Relaxed point defects in La2Mo2O9 (P1)

Each is one defect in a periodic cell, named by the atoms that it adds and removes. Nearby atoms may have rearranged, and its site needn't be the most stable one. Unless it was free, the lattice is the bulk crystal's, which may come from another functional.

One interstitial He atom (HeLa8Mo8O36), relaxed in r2SCAN with the lattice free:
53
Lattice="0.2813 7.0278 7.0769 6.8335 -7.2759 0.11 20.9265 -7.4024 -0.1608" pbc="T T T"
Mo 17.32 -8.823 0.089
Mo 3.444 -1.518 0.096
He 19.791 -10.541 0.813
O 23.195 -9.714 1.024
O 17.502 -5.473 1.085
O 9.311 -2.359 1.06
O 10.473 -5.445 1.22
O 18.623 -8.446 1.268
O 4.782 -1.196 1.254
O 26.997 -12.722 1.511
O 13.136 -5.532 1.601
O 22.251 -6.908 1.971
La 15.346 -4.342 2.039
O 15.281 -6.859 2.118
La 8.296 -4.264 2.164
Mo 18.686 -5.258 2.42
Mo 11.643 -5.237 2.567
O 21.022 -9.397 2.689
O 7.125 -2.05 2.687
O 17.796 -3.805 3.011
O 10.772 -3.756 3.124
Mo 22.061 -8.077 3.279
Mo 8.188 -0.753 3.297
O 18.38 -6.556 3.573
O 4.472 0.766 3.624
O 20.178 -4.33 3.707
O 13.144 -4.27 3.836
O 23.572 -8.646 3.921
La 25.926 -9.234 4.036
La 12.038 -1.889 4.038
O 9.683 -1.347 3.958
O 22.644 -4.95 4.272
O 15.607 -4.856 4.42
O 21.084 -7.423 4.594
O 7.215 -0.071 4.604
Mo 21.179 -4.482 5.341
Mo 7.295 2.861 5.371
O 21.058 -2.748 5.695
La 24.43 -5.817 5.783
La 10.562 1.514 5.803
O 13.991 -2.693 5.875
O 18.872 -0.674 5.863
O 17.947 -3.151 6.031
O 11.82 -0.622 5.982
O 4.043 4.17 6.016
O 19.814 -5.439 6.054
O 5.928 1.9 6.065
O 16.401 -0.529 6.582
O 9.366 -0.475 6.725
O 22.219 -5.137 6.786
O 8.338 2.173 6.806
La 27.825 -7.566 6.98
La 13.927 -0.278 7.016

One interstitial K atom (KLa8Mo8O36, charge +1), loosely relaxed in r2SCAN:
53
Lattice="-0.2969 -7.0054 -7.063 6.8238 -7.2536 0.1261 -7.2722 -7.1497 0.3874" pbc="T T T"
Mo 2.918 -15.689 -6.684
Mo -4.294 -15.547 -6.533
O 1.697 -9.185 -5.954
K -1.71 -17.214 -5.93
O 3.14 -12.431 -5.698
O 1.689 -16.47 -5.626
O -2.609 -8.116 -5.626
O -3.898 -12.263 -5.531
O 5.792 -12.43 -5.286
O -1.248 -12.312 -5.298
O -3.121 -15.233 -5.233
O 1.134 -6.503 -4.94
La 0.917 -11.167 -4.804
O 0.847 -13.718 -4.694
La -5.892 -11.174 -4.542
Mo 4.273 -12.217 -4.336
Mo -2.674 -12.102 -4.212
O -0.286 -8.942 -4.215
O -0.469 -16.171 -3.922
O 3.484 -10.666 -3.894
Mo 0.837 -7.677 -3.66
O -3.571 -10.668 -3.561
Mo 0.627 -14.865 -3.376
O -2.873 -6.198 -3.243
O -2.998 -13.399 -3.069
O -1.139 -11.205 -3.07
O 5.803 -11.196 -3.048
O 2.308 -8.323 -3.002
O -4.715 -8.267 -2.876
La 4.665 -8.79 -2.845
La -2.348 -8.729 -2.71
O 1.483 -4.452 -2.608
O 1.337 -11.78 -2.443
O -0.088 -6.928 -2.357
O -0.292 -14.138 -2.061
Mo -0.032 -4.028 -1.585
Mo -0.149 -11.331 -1.433
O -0.156 -2.312 -1.185
O -0.295 -9.583 -1.121
La 3.24 -5.411 -1.148
La -3.764 -5.327 -0.96
O 4.5 -7.532 -0.914
O 3.555 -10.022 -0.772
O -1.379 -4.994 -0.842
O -1.592 -12.183 -0.668
O -2.528 -7.517 -0.711
O -3.535 -9.958 -0.498
O 2.054 -7.393 -0.242
O -5.076 -7.243 -0.163
O 1.025 -4.776 -0.138
O 0.797 -11.87 0.111
La 6.602 -7.182 0.084
La -0.313 -6.971 0.116

One O vacancy (La8Mo8O35, charge +2), loosely relaxed in r2SCAN:
51
Lattice="-0.2969 -7.0054 -7.063 6.8238 -7.2536 0.1261 -7.2722 -7.1497 0.3874" pbc="T T T"
Mo 2.936 -15.741 -6.633
Mo -4.203 -15.52 -6.5
O 3.088 -12.388 -5.758
O 1.82 -8.932 -5.648
O -2.521 -8.089 -5.606
O 1.847 -16.536 -5.48
O 5.71 -12.249 -5.516
O -4.05 -12.142 -5.479
O -2.848 -15.112 -5.396
O -1.209 -12.431 -5.13
La 1.038 -11.173 -4.976
O 0.884 -6.519 -4.938
O 0.983 -13.71 -4.572
Mo 4.258 -12.096 -4.452
La -6.262 -11.148 -4.515
Mo -2.753 -12.286 -4.276
O -0.537 -16.141 -4.148
O -0.269 -9.2 -4.105
O 3.395 -10.63 -3.899
Mo 0.839 -7.813 -3.724
Mo 0.626 -14.982 -3.423
O -2.751 -10.829 -3.317
O 3.887 -13.329 -3.217
O -3.086 -13.525 -3.066
O 5.821 -11.217 -3.112
La 4.688 -8.789 -2.906
O -4.794 -8.547 -2.908
La -2.402 -8.482 -2.93
O 2.336 -8.221 -2.935
O 1.476 -4.506 -2.637
O 0.769 -11.581 -2.534
O -0.156 -7.101 -2.424
O -0.324 -14.378 -2.069
Mo -0.042 -4.136 -1.582
La 3.198 -5.529 -1.188
Mo -0.21 -11.189 -1.11
O -0.179 -2.447 -1.109
O -0.642 -9.481 -1.011
La -3.786 -5.344 -0.996
O -1.617 -12.205 -0.905
O 4.502 -7.579 -0.901
O -1.406 -5.096 -0.872
O -2.66 -7.462 -0.822
O 3.52 -10.076 -0.738
O -3.7 -10.013 -0.315
O 2.014 -7.513 -0.167
O 1.002 -4.882 -0.172
O -5.085 -7.243 -0.122
La 6.596 -7.355 0.104
O 0.867 -11.706 0.2
La -0.463 -7.215 0.16

One O vacancy (La8Mo8O35), loosely relaxed in r2SCAN:
51
Lattice="-0.2969 -7.0054 -7.063 6.8238 -7.2536 0.1261 -7.2722 -7.1497 0.3874" pbc="T T T"
Mo -4.128 -15.638 -6.511
O 1.901 -9.203 -5.823
O 3.134 -12.354 -5.73
O -3.904 -12.29 -5.563
O 1.895 -16.381 -5.461
O 5.807 -12.295 -5.396
O -2.817 -15.356 -5.314
O -1.263 -12.275 -5.183
O 1.032 -6.491 -4.922
La 0.983 -11.187 -4.765
O 0.821 -13.711 -4.661
La -6.026 -11.125 -4.673
Mo 4.327 -12.13 -4.378
O -0.358 -8.958 -4.338
Mo -2.756 -12.089 -4.19
O -0.402 -16.252 -3.982
O 3.362 -10.685 -3.832
Mo 0.777 -7.724 -3.687
O -3.68 -10.659 -3.58
Mo 0.639 -14.918 -3.393
O -2.78 -6.257 -3.437
O -3.077 -13.398 -3.047
O 5.689 -11.185 -3.045
O 2.271 -8.337 -3.026
O -1.299 -11.11 -2.91
La 4.671 -8.864 -2.934
O -4.683 -8.13 -2.773
La -2.36 -8.82 -2.639
O 1.371 -4.537 -2.629
O 1.176 -11.764 -2.382
O -0.182 -7.105 -2.348
O -0.388 -14.281 -2.102
Mo -0.063 -4.067 -1.556
Mo -0.275 -11.312 -1.3
O -0.203 -2.338 -1.2
La 3.182 -5.439 -1.099
La -3.812 -5.393 -1.04
O 3.509 -10.161 -0.878
O -0.41 -9.602 -0.867
O -1.398 -5.102 -0.862
O 4.416 -7.635 -0.783
O -2.575 -7.531 -0.738
O -1.625 -12.326 -0.628
O -3.533 -10.004 -0.568
O 1.883 -7.321 -0.278
O -5.013 -7.339 -0.062
O 0.987 -4.68 -0.094
O 0.792 -12.002 0.129
Mo 3.032 -8.743 0.133
La -0.439 -7.093 0.236
La -0.575 -14.3 0.426

One O vacancy (La8Mo8O35, charge +1, atomic moments summing to 0.8 μB), loosely relaxed in r2SCAN:
51
Lattice="-0.2969 -7.0054 -7.063 6.8238 -7.2536 0.1261 -7.2722 -7.1497 0.3874" pbc="T T T"
Mo -4.117 -15.652 -6.486
O 1.901 -9.204 -5.817
O 3.12 -12.421 -5.725
O 1.964 -16.36 -5.5
O -3.917 -12.335 -5.535
O 5.796 -12.285 -5.394
O -2.814 -15.367 -5.279
O -1.276 -12.255 -5.177
O 1.017 -6.488 -4.923
O 0.832 -13.702 -4.686
La 0.951 -11.177 -4.749
La -6.03 -11.129 -4.645
Mo 4.312 -12.143 -4.404
O -0.369 -8.952 -4.328
Mo -2.769 -12.102 -4.181
O -0.364 -16.227 -4.007
O 3.385 -10.683 -3.864
Mo 0.769 -7.716 -3.68
O -3.67 -10.659 -3.58
Mo 0.658 -14.892 -3.4
O -2.757 -6.234 -3.414
O 5.733 -11.148 -3.059
O -3.065 -13.402 -3.01
La 4.687 -8.86 -2.988
O 2.275 -8.319 -3.031
O -1.293 -11.117 -2.886
O -4.657 -8.107 -2.792
La -2.337 -8.833 -2.601
O 1.386 -4.522 -2.624
O 1.173 -11.781 -2.384
O -0.189 -7.095 -2.348
O -0.382 -14.279 -2.106
Mo -0.071 -4.052 -1.556
Mo -0.27 -11.321 -1.295
O -0.218 -2.328 -1.183
La 3.178 -5.393 -1.106
O 3.346 -10.161 -0.993
La -3.825 -5.41 -1.047
O -0.395 -9.61 -0.851
O -1.414 -5.057 -0.857
O -2.565 -7.541 -0.709
O -1.614 -12.345 -0.618
O 4.431 -7.687 -0.607
O -3.516 -10.024 -0.539
O 1.813 -7.37 -0.395
O -4.995 -7.36 -0.062
O 0.996 -4.677 -0.103
Mo 2.967 -8.739 0.033
O 0.807 -12.019 0.135
La -0.467 -7.073 0.247
La -0.505 -14.288 0.432

One O vacancy (La8Mo8O35, charge +2), loosely relaxed in HSE06:
51
Lattice="-0.2969 -7.0054 -7.063 6.8238 -7.2536 0.1261 -7.2722 -7.1497 0.3874" pbc="T T T"
Mo 2.941 -15.757 -6.636
Mo -4.211 -15.53 -6.51
O 3.091 -12.371 -5.741
O 1.839 -8.961 -5.676
O -2.514 -8.094 -5.642
O 1.888 -16.576 -5.502
O 5.697 -12.238 -5.492
O -4.045 -12.125 -5.454
O -2.849 -15.12 -5.442
O -1.226 -12.421 -5.12
La 1.029 -11.172 -4.976
O 0.84 -6.548 -4.926
O 0.953 -13.708 -4.549
La -6.278 -11.162 -4.514
Mo 4.252 -12.085 -4.443
Mo -2.754 -12.265 -4.269
O -0.514 -16.154 -4.141
O -0.248 -9.199 -4.099
O 3.409 -10.629 -3.897
Mo 0.831 -7.819 -3.712
Mo 0.613 -14.98 -3.416
O -2.747 -10.815 -3.326
O 3.9 -13.311 -3.224
O -3.088 -13.503 -3.087
O 5.819 -11.204 -3.088
O 2.335 -8.194 -2.968
La 4.677 -8.789 -2.892
O -4.783 -8.518 -2.942
La -2.395 -8.466 -2.924
O 1.457 -4.505 -2.628
O 0.753 -11.566 -2.515
O -0.146 -7.132 -2.416
O -0.331 -14.411 -2.057
Mo -0.046 -4.132 -1.58
La 3.19 -5.539 -1.178
Mo -0.212 -11.196 -1.094
O -0.175 -2.473 -1.083
O -0.634 -9.5 -1.002
La -3.768 -5.347 -0.966
O -1.613 -12.203 -0.911
O 4.5 -7.574 -0.918
O -1.395 -5.096 -0.877
O 3.53 -10.056 -0.759
O -2.656 -7.455 -0.846
O -3.686 -9.987 -0.351
O 0.99 -4.902 -0.175
O 2.031 -7.53 -0.145
O -5.072 -7.241 -0.114
La 6.581 -7.337 0.09
La -0.468 -7.197 0.143
O 0.853 -11.732 0.203

One O vacancy (La8Mo8O35, charge +1, atomic moments summing to 0.9 μB), loosely relaxed in HSE06:
51
Lattice="-0.2969 -7.0054 -7.063 6.8238 -7.2536 0.1261 -7.2722 -7.1497 0.3874" pbc="T T T"
Mo 2.934 -15.733 -6.644
Mo -4.211 -15.553 -6.521
O 3.119 -12.327 -5.717
O 1.915 -9.023 -5.655
O -2.558 -8.068 -5.633
O 1.865 -16.601 -5.547
O -2.815 -15.106 -5.49
O -4.026 -12.142 -5.478
O 5.711 -12.267 -5.437
O -1.203 -12.442 -5.084
O 0.888 -6.576 -4.958
La 1.054 -11.204 -4.864
La -6.275 -11.171 -4.564
O 0.994 -13.723 -4.547
Mo 4.271 -12.076 -4.392
Mo -2.753 -12.291 -4.274
O -0.515 -16.153 -4.171
O -0.241 -9.207 -4.116
O 3.41 -10.624 -3.851
Mo 0.83 -7.823 -3.722
Mo 0.615 -14.996 -3.432
O -2.77 -10.841 -3.331
O 3.88 -13.321 -3.213
O -3.104 -13.526 -3.096
O 5.806 -11.187 -3.095
O -4.798 -8.555 -2.954
O 2.323 -8.201 -2.958
La -2.391 -8.495 -2.883
La 4.684 -8.813 -2.848
O 1.445 -4.516 -2.641
O -0.162 -7.104 -2.456
O 1.001 -11.502 -2.397
O -0.338 -14.389 -2.094
Mo -0.036 -4.117 -1.56
La 3.207 -5.491 -1.164
Mo -0.233 -11.175 -1.083
O -0.7 -9.43 -1.098
O -0.185 -2.443 -1.123
La -3.858 -5.305 -0.989
O 4.475 -7.559 -0.919
O -2.688 -7.426 -0.871
O -1.398 -5.081 -0.888
O -1.669 -12.202 -0.791
O 3.552 -10.037 -0.763
O -3.675 -9.979 -0.409
O 1.001 -4.825 -0.155
O 2.017 -7.504 -0.137
O -5.087 -7.317 -0.13
La 6.589 -7.155 0.027
La -0.523 -7.231 0.103
O 0.794 -12 0.217

One interstitial La atom (La9Mo8O36, charge +3), loosely relaxed in r2SCAN:
53
Lattice="-0.2969 -7.0054 -7.063 6.8238 -7.2536 0.1261 -7.2722 -7.1497 0.3874" pbc="T T T"
La 6.31 -14.369 -6.89
Mo -3.842 -15.767 -6.21
O -2.345 -8.136 -5.805
O -4.168 -12.357 -5.675
O 5.412 -12.121 -5.707
O 2.373 -16.893 -5.49
O 2.744 -12.724 -5.529
O -2.221 -15.762 -5.424
La 0.327 -18.115 -5.073
O -1.651 -11.103 -5.124
La 0.802 -11.18 -4.97
O 2.624 -8.258 -5.016
O -0.019 -13.539 -4.892
O 0.142 -8.686 -4.884
O 0.798 -6.053 -4.844
Mo 4.085 -12.154 -4.501
Mo -3.034 -11.906 -4.399
O 3.203 -10.684 -3.955
Mo 1.044 -7.459 -3.854
O 0.147 -16.048 -3.807
O -2.571 -13.368 -3.583
La -2.107 -8.654 -3.608
Mo 0.502 -14.293 -3.355
O -2.583 -6.156 -3.409
O -3.623 -10.694 -3.156
O 5.645 -11.147 -3.073
La 4.523 -8.695 -3.129
O 2.207 -14.772 -2.892
O -0.403 -10.303 -2.832
O 0.936 -12.431 -2.669
O 2.453 -7.401 -2.736
O -0.217 -7.418 -2.563
O 1.248 -4.502 -2.533
O -0.521 -14.532 -1.911
La -5.211 -9.448 -1.767
Mo -0.368 -4.323 -1.589
Mo -0.3 -11.308 -1.332
La -3.973 -5.808 -1.16
O -1.878 -11.964 -1.123
O 3.514 -10.147 -1.049
O 4.46 -7.642 -0.96
La 3.019 -5.744 -1.022
O -0.15 -2.669 -0.954
O -1.634 -5.425 -0.904
O -2.744 -8.085 -0.762
O 0.763 -5.202 -0.191
O 0.684 -12.422 -0.121
O -0.103 -9.97 -0.148
O 1.994 -7.817 -0.06
O -5.088 -7.83 -0.006
La -0.404 -7.464 0.019
Mo 3.372 -8.929 0.235
O -4.113 -10.386 0.351

One interstitial La atom (La9Mo8O36, charge +1, atomic moments summing to 1.8 μB), loosely relaxed in r2SCAN:
53
Lattice="-0.2969 -7.0054 -7.063 6.8238 -7.2536 0.1261 -7.2722 -7.1497 0.3874" pbc="T T T"
Mo -4.059 -15.617 -6.463
La -1.772 -10.311 -6.325
O 1.335 -16.415 -5.993
O -3.697 -12.046 -5.765
O 3.266 -12.332 -5.695
O 2.097 -9.188 -5.648
O 3.87 -15.515 -5.549
O 5.912 -12.581 -5.35
O -2.657 -15.321 -5.336
O -1.212 -12.255 -5.119
O 1.234 -6.611 -4.878
La -5.965 -11.195 -4.776
O 0.874 -13.77 -4.719
La 1.266 -11.291 -4.746
O -0.371 -9.112 -4.501
Mo 4.468 -12.246 -4.31
Mo -2.793 -12.166 -4.02
O -0.207 -16.248 -3.864
O -3.724 -10.528 -3.788
Mo 0.808 -7.886 -3.765
O 3.419 -10.926 -3.563
O -2.676 -6.347 -3.386
Mo 0.616 -14.805 -3.309
O 5.843 -11.115 -3.35
O -3.341 -13.509 -3.047
O 2.169 -8.613 -2.958
La 4.641 -8.866 -2.945
O -1.527 -11.2 -2.789
La -2.417 -8.817 -2.671
O 1.527 -4.642 -2.706
O -4.69 -7.903 -2.647
O -0.171 -7.195 -2.481
O 1.055 -11.837 -2.416
O -0.55 -14.171 -2.122
Mo 0.048 -4.155 -1.809
Mo -0.334 -11.326 -1.287
O -0.368 -2.395 -1.229
La -3.883 -5.486 -1.101
La 3.229 -5.348 -1.061
O -0.414 -9.605 -0.958
O -1.415 -5.036 -0.998
O 4.358 -7.583 -0.936
O 3.492 -10.065 -0.731
O -2.57 -7.511 -0.733
O -1.661 -12.272 -0.47
O -3.545 -9.967 -0.549
O 1.86 -7.212 -0.377
O -5.005 -7.378 0.031
O 0.941 -4.492 -0.045
O 0.771 -12.062 0.082
Mo 2.931 -8.584 0.199
La -0.488 -7.078 0.256
La -0.631 -14.293 0.36

One interstitial La atom (La9Mo8O36, charge +2, atomic moments summing to 0.9 μB), loosely relaxed in r2SCAN:
53
Lattice="-0.2969 -7.0054 -7.063 6.8238 -7.2536 0.1261 -7.2722 -7.1497 0.3874" pbc="T T T"
La -0.779 -14.074 -6.794
Mo -4.107 -15.617 -6.463
La -1.842 -10.263 -6.259
O 1.377 -16.338 -5.874
O 1.98 -9.252 -5.756
O 3.178 -12.439 -5.672
O -3.651 -12.044 -5.743
O 3.91 -15.439 -5.563
O 5.872 -12.475 -5.363
O -2.784 -15.305 -5.269
O -1.163 -12.201 -5.108
O 1.191 -6.566 -4.887
O 0.847 -13.78 -4.695
La 1.218 -11.287 -4.676
La -5.917 -11.164 -4.742
O -0.406 -9.048 -4.476
Mo 4.406 -12.266 -4.355
Mo -2.732 -12.145 -4.005
O -0.374 -16.283 -3.861
O -3.638 -10.505 -3.826
Mo 0.777 -7.833 -3.754
O 3.522 -10.834 -3.682
O -2.73 -6.314 -3.352
Mo 0.586 -14.885 -3.344
O -0.903 -4.079 -3.289
O -3.334 -13.472 -3.025
La 4.596 -8.74 -2.988
O 2.145 -8.622 -3.022
O -1.461 -11.174 -2.777
O -4.731 -8.071 -2.716
La -2.418 -8.805 -2.641
O 1.133 -11.744 -2.371
O -0.162 -7.14 -2.446
O -5.666 -11.602 -2.268
O -0.483 -14.175 -2.121
Mo 0.084 -4.084 -1.749
Mo -0.29 -11.271 -1.257
O -0.256 -2.384 -1.218
La 3.273 -5.331 -1.075
La -3.863 -5.47 -1.043
O -0.392 -9.553 -0.915
O 4.383 -7.566 -0.948
O -1.381 -4.979 -0.928
O 3.471 -10.038 -0.692
O -2.569 -7.497 -0.702
O -1.621 -12.249 -0.48
O -3.507 -9.961 -0.544
O 1.861 -7.214 -0.416
O 0.947 -4.598 -0.123
O -5.025 -7.363 -0.001
O 0.797 -12.009 0.124
Mo 2.931 -8.544 0.22
La -0.61 -14.238 0.369

One interstitial La atom (La9Mo8O36, charge +3), loosely relaxed in HSE06:
53
Lattice="-0.2969 -7.0054 -7.063 6.8238 -7.2536 0.1261 -7.2722 -7.1497 0.3874" pbc="T T T"
La 6.303 -14.36 -6.907
Mo -3.846 -15.751 -6.216
O -2.35 -8.131 -5.819
O -4.165 -12.339 -5.66
O 5.412 -12.102 -5.672
O 2.376 -16.891 -5.518
O -2.236 -15.725 -5.456
O 2.761 -12.702 -5.519
La 0.334 -18.133 -5.091
O -1.658 -11.099 -5.107
La 0.79 -11.216 -4.953
O 2.626 -8.255 -5.04
O -0.014 -13.571 -4.883
O 0.161 -8.709 -4.871
O 0.778 -6.075 -4.85
Mo 4.086 -12.143 -4.492
Mo -3.038 -11.893 -4.395
O 3.216 -10.687 -3.939
Mo 1.04 -7.467 -3.868
O 0.169 -16.062 -3.823
O -2.577 -13.335 -3.585
La -2.089 -8.659 -3.622
Mo 0.498 -14.323 -3.357
O -2.588 -6.148 -3.423
O -3.615 -10.676 -3.173
La 4.494 -8.688 -3.098
O 5.647 -11.135 -3.034
O 2.195 -14.776 -2.894
O -0.408 -10.328 -2.818
O 2.451 -7.373 -2.768
O 0.914 -12.457 -2.669
O -0.206 -7.431 -2.584
O 1.241 -4.499 -2.506
O -0.508 -14.578 -1.917
La -5.21 -9.469 -1.767
Mo -0.363 -4.317 -1.58
Mo -0.3 -11.326 -1.335
La -3.97 -5.83 -1.158
O -1.86 -11.972 -1.112
O 3.518 -10.105 -1.044
O 4.455 -7.617 -0.96
La 2.991 -5.74 -1.006
O -1.628 -5.413 -0.911
O -0.136 -2.692 -0.924
O -2.754 -8.055 -0.759
O -0.106 -9.995 -0.151
O 0.758 -5.222 -0.184
O 0.686 -12.43 -0.125
O 1.998 -7.818 -0.054
O -5.08 -7.826 -0.015
La -0.41 -7.452 0.002
Mo 3.365 -8.92 0.236
O -4.087 -10.353 0.335

One interstitial La atom (La9Mo8O36, charge +2, atomic moments summing to 0.9 μB), loosely relaxed in HSE06:
53
Lattice="-0.2969 -7.0054 -7.063 6.8238 -7.2536 0.1261 -7.2722 -7.1497 0.3874" pbc="T T T"
Mo -4.102 -15.63 -6.466
La -1.85 -10.268 -6.263
O 1.408 -16.374 -5.897
O 2.022 -9.295 -5.783
O 3.184 -12.42 -5.655
O -3.649 -12.028 -5.748
O 3.904 -15.442 -5.592
O -2.784 -15.296 -5.3
O 5.862 -12.453 -5.346
O -1.168 -12.175 -5.113
O 1.155 -6.579 -4.869
O 0.804 -13.792 -4.679
La 1.221 -11.293 -4.684
La -5.902 -11.18 -4.746
O -0.391 -9.072 -4.49
Mo 4.407 -12.246 -4.348
Mo -2.728 -12.13 -4.005
O -0.334 -16.297 -3.847
O -3.62 -10.502 -3.831
Mo 0.754 -7.849 -3.752
O 3.535 -10.82 -3.688
O -2.724 -6.284 -3.366
Mo 0.588 -14.895 -3.334
O -0.912 -4.07 -3.258
O 2.151 -8.597 -3.056
O -3.332 -13.438 -3.032
La 4.594 -8.732 -2.971
O -1.446 -11.164 -2.767
O -4.721 -8.044 -2.742
La -2.417 -8.808 -2.62
O 1.581 -4.446 -2.636
O 1.116 -11.728 -2.365
O -0.169 -7.182 -2.438
O -0.471 -14.203 -2.111
Mo 0.07 -4.077 -1.738
Mo -0.292 -11.28 -1.258
O -0.255 -2.398 -1.203
La 3.258 -5.334 -1.062
O 4.379 -7.552 -0.959
La -3.869 -5.491 -1.032
O -0.392 -9.592 -0.888
O -1.382 -4.975 -0.925
O 3.492 -10.015 -0.712
O -2.569 -7.486 -0.708
O -3.497 -9.944 -0.56
O -1.626 -12.244 -0.497
O 1.872 -7.222 -0.39
O 0.93 -4.619 -0.128
O -5.012 -7.378 0.021
O 0.782 -12.038 0.115
Mo 2.929 -8.557 0.217
La -0.497 -7.031 0.254
La -0.621 -14.209 0.373

One interstitial La atom (La9Mo8O36, charge +1, atomic moments summing to 1.8 μB), loosely relaxed in HSE06:
53
Lattice="-0.2969 -7.0054 -7.063 6.8238 -7.2536 0.1261 -7.2722 -7.1497 0.3874" pbc="T T T"
Mo -4.055 -15.623 -6.469
La -1.779 -10.308 -6.325
O 1.366 -16.444 -6
O -3.69 -12.025 -5.771
O 3.269 -12.32 -5.684
O 2.131 -9.227 -5.683
O 3.859 -15.526 -5.569
O -2.661 -15.308 -5.37
O 5.895 -12.563 -5.346
O -1.22 -12.224 -5.123
O 1.2 -6.622 -4.863
La -5.949 -11.214 -4.781
O 0.831 -13.779 -4.699
La 1.266 -11.299 -4.75
O -0.352 -9.12 -4.511
Mo 4.466 -12.229 -4.308
Mo -2.786 -12.148 -4.021
O -0.16 -16.27 -3.851
O -3.715 -10.532 -3.786
Mo 0.79 -7.891 -3.756
O 3.423 -10.92 -3.574
O -2.668 -6.324 -3.403
Mo 0.618 -14.822 -3.308
O 5.836 -11.122 -3.33
O -3.332 -13.476 -3.058
O 2.173 -8.592 -2.989
La 4.635 -8.872 -2.914
O -1.514 -11.185 -2.782
La -2.432 -8.829 -2.651
O -4.687 -7.879 -2.667
O 1.512 -4.635 -2.688
O -0.181 -7.233 -2.469
O 1.042 -11.816 -2.41
O -0.531 -14.201 -2.121
Mo 0.049 -4.146 -1.8
Mo -0.335 -11.33 -1.292
O -0.376 -2.41 -1.22
La -3.884 -5.503 -1.081
La 3.223 -5.36 -1.05
O -1.409 -5.023 -0.994
O -0.411 -9.636 -0.936
O 4.354 -7.575 -0.937
O 3.507 -10.046 -0.74
O -2.568 -7.5 -0.744
O -3.538 -9.949 -0.566
O -1.663 -12.268 -0.497
O 1.863 -7.224 -0.348
O -4.991 -7.39 0.045
O 0.928 -4.513 -0.045
O 0.757 -12.082 0.072
Mo 2.926 -8.597 0.2
La -0.503 -7.034 0.253
La -0.643 -14.263 0.353

One interstitial O atom (La8Mo8O37, charge -2), loosely relaxed in r2SCAN:
53
Lattice="-0.2969 -7.0054 -7.063 6.8238 -7.2536 0.1261 -7.2722 -7.1497 0.3874" pbc="T T T"
La 6.225 -14.201 -6.905
Mo 2.873 -15.699 -6.674
Mo -4.137 -15.683 -6.572
O 1.911 -9.418 -6.015
O 3.066 -12.382 -5.667
O 4.243 -15.302 -5.562
O 1.831 -16.567 -5.52
O -3.903 -12.318 -5.467
O 5.729 -12.157 -5.352
O -2.922 -15.358 -5.296
O -1.263 -12.015 -5.291
O 0.846 -6.588 -5.146
O 0.675 -13.612 -4.556
La 0.867 -11.001 -4.576
Mo 4.24 -12.083 -4.359
La -6.082 -11.258 -4.357
Mo -2.681 -12.028 -4.182
O -0.19 -8.808 -4.196
O -0.416 -16.197 -4.078
O 3.375 -10.625 -3.787
O -3.614 -10.678 -3.46
Mo 0.909 -7.413 -3.526
Mo 0.627 -14.93 -3.382
O -2.793 -6.116 -3.299
O -2.782 -13.416 -3.109
O 2.32 -8.372 -3.139
O 5.778 -11.113 -2.98
O -4.585 -8.083 -2.989
O -1.141 -11.056 -2.92
La 4.655 -8.757 -2.917
O 1.657 -5.746 -2.946
La -2.213 -8.721 -2.733
O 1.251 -11.744 -2.284
O -0.312 -7.227 -2.192
O -0.325 -14.449 -1.967
O -5.951 -10.423 -2.01
Mo -0.088 -3.831 -1.426
Mo -0.201 -11.284 -1.173
La 3.182 -5.37 -1.167
O 4.356 -7.493 -0.967
La -3.791 -5.401 -0.944
O -1.454 -5.035 -0.864
O 3.441 -10.013 -0.795
O -0.383 -9.586 -0.763
O -2.574 -7.507 -0.728
O -0.569 -2.292 -0.725
O -1.597 -12.289 -0.639
O -3.38 -10.013 -0.633
O 0.987 -4.777 -0.201
O -5.037 -7.406 -0.105
O 1.94 -7.431 -0.126
O 0.813 -11.947 0.226
La -0.445 -6.962 0.199

One interstitial O atom (La8Mo8O37), loosely relaxed in r2SCAN:
53
Lattice="-0.2969 -7.0054 -7.063 6.8238 -7.2536 0.1261 -7.2722 -7.1497 0.3874" pbc="T T T"
Mo -4.099 -15.687 -6.589
O 1.991 -9.304 -5.891
O 3.08 -12.508 -5.769
O 1.798 -16.512 -5.628
O -3.908 -12.353 -5.549
O -2.758 -15.341 -5.425
O 5.81 -12.087 -5.387
O -2.917 -8.179 -5.346
O -1.257 -12.275 -5.165
O -1.841 -7.191 -5.229
O 1.005 -6.531 -4.963
La 1.006 -11.262 -4.811
O 0.794 -13.803 -4.728
La -6.046 -11.172 -4.638
Mo 4.285 -12.255 -4.457
Mo -2.758 -12.094 -4.194
O -0.116 -9.139 -4.19
O -0.444 -16.301 -3.987
O 3.434 -10.728 -3.979
Mo 0.825 -7.725 -3.672
O -3.679 -10.653 -3.626
Mo 0.58 -14.954 -3.413
O 3.852 -13.329 -3.09
O -3.055 -13.39 -3.024
O 5.704 -11.231 -2.965
O 2.379 -8.199 -3.034
O -1.333 -11.092 -2.89
La 4.688 -8.913 -2.932
La -2.37 -8.679 -2.882
O -4.76 -8.229 -2.818
O 1.38 -4.538 -2.619
O 1.149 -11.762 -2.401
O -0.182 -7.078 -2.374
O -0.458 -14.312 -2.137
Mo -0.099 -4.096 -1.532
Mo -0.3 -11.273 -1.323
La 3.188 -5.375 -1.16
O -0.231 -2.376 -1.141
O 3.334 -10.036 -0.958
La -3.861 -5.404 -1.023
O -0.363 -9.577 -0.858
O -2.581 -7.552 -0.838
O -1.445 -5.06 -0.759
O 4.436 -7.656 -0.7
O -1.641 -12.303 -0.631
O -3.508 -10.051 -0.645
O 1.847 -7.509 -0.389
O -4.993 -7.387 -0.091
O 1.002 -4.807 -0.122
O 0.774 -12.012 0.112
Mo 3.06 -8.681 0.171
La -0.557 -7.138 0.223
La -0.544 -14.223 0.437
